Relaxed structures: HgI2 on InSe

In the stack, the two sheets are strained by up to about 3% to share a cell.

The stack (Hg12I24In32Se32), relaxed in r2SCAN+rVV10:
100
Lattice="13.8407 0 0 6.2339 16.3106 0 0 0 26.5003" pbc="T T F"
Se 5.69 2.021 7.01
Se 12.61 2.023 7.013
Se 2.142 4.058 7.007
Se 9.065 4.059 7.012
Se 5.52 6.099 7.013
Se 12.437 6.099 7.01
Se 8.891 8.137 7.011
Se 15.814 8.136 7.011
Se 5.347 10.178 7.013
Se 12.266 10.176 7.011
Se 8.719 12.212 7.01
Se 15.642 12.215 7.01
Se 12.095 14.257 7.012
Se 19.015 14.252 7.012
Se 8.548 16.294 7.012
Se 15.47 16.29 7.011
In 6.912 0.02 8.276
In 13.829 0.017 8.273
In 3.366 2.059 8.271
In 10.285 2.055 8.274
In 6.74 4.094 8.276
In 13.66 4.099 8.275
In 3.194 6.13 8.271
In 10.113 6.135 8.274
In 6.568 8.174 8.278
In 13.488 8.172 8.273
In 9.943 10.211 8.274
In 16.863 10.212 8.272
In 6.397 12.252 8.279
In 13.316 12.251 8.27
In 9.769 14.288 8.267
In 16.692 14.288 8.276
In 9.762 14.283 11.047
In 6.918 0.027 11.068
In 13.82 0.015 11.061
In 3.371 2.068 11.061
In 10.283 2.056 11.068
In 6.743 4.09 11.069
In 13.661 4.105 11.064
In 3.198 6.124 11.058
In 10.111 6.137 11.068
In 6.566 8.175 11.072
In 13.49 8.169 11.062
In 9.943 10.212 11.067
In 16.866 10.213 11.063
In 13.319 12.248 11.053
In 6.395 12.252 11.076
In 16.694 14.29 11.074
Se 5.689 2.019 12.342
Se 12.614 2.031 12.317
Se 2.14 4.061 12.333
Se 9.068 4.06 12.333
Se 5.521 6.09 12.325
Se 12.433 6.105 12.333
Se 8.891 8.143 12.338
Se 15.823 8.126 12.309
Se 5.342 10.177 12.341
Se 12.28 10.174 12.316
Se 8.73 12.217 12.333
Se 15.633 12.21 12.322
Se 12.085 14.252 12.294
Se 19.019 14.255 12.348
Se 8.55 16.298 12.29
Se 15.472 16.29 12.347
I 12.1 0.836 15.897
I 8.01 2.205 15.875
I 3.923 3.567 15.874
I 13.67 4.921 15.877
I 9.572 6.284 15.878
I 5.471 7.656 15.887
I 15.207 9.018 15.898
I 11.108 10.367 15.894
I 7.025 11.724 15.883
I 16.788 13.089 15.892
I 12.699 14.444 15.916
I 8.595 15.79 15.92
Hg 0.304 0.168 17.723
Hg 10.05 1.527 17.711
Hg 5.961 2.887 17.705
Hg 1.869 4.246 17.705
Hg 11.616 5.606 17.706
Hg 7.524 6.968 17.709
Hg 3.43 8.329 17.715
Hg 13.175 9.689 17.717
Hg 9.079 11.046 17.713
Hg 4.989 12.405 17.711
Hg 14.738 13.763 17.722
Hg 10.639 15.121 17.728
I 5.188 0.855 19.509
I 1.091 2.212 19.505
I 10.837 3.568 19.501
I 6.743 4.927 19.5
I 2.648 6.286 19.501
I 12.391 7.643 19.502
I 8.297 9.004 19.505
I 4.205 10.366 19.508
I 13.952 11.724 19.512
I 9.857 13.079 19.513
I 5.764 14.439 19.513
I 15.515 15.804 19.512
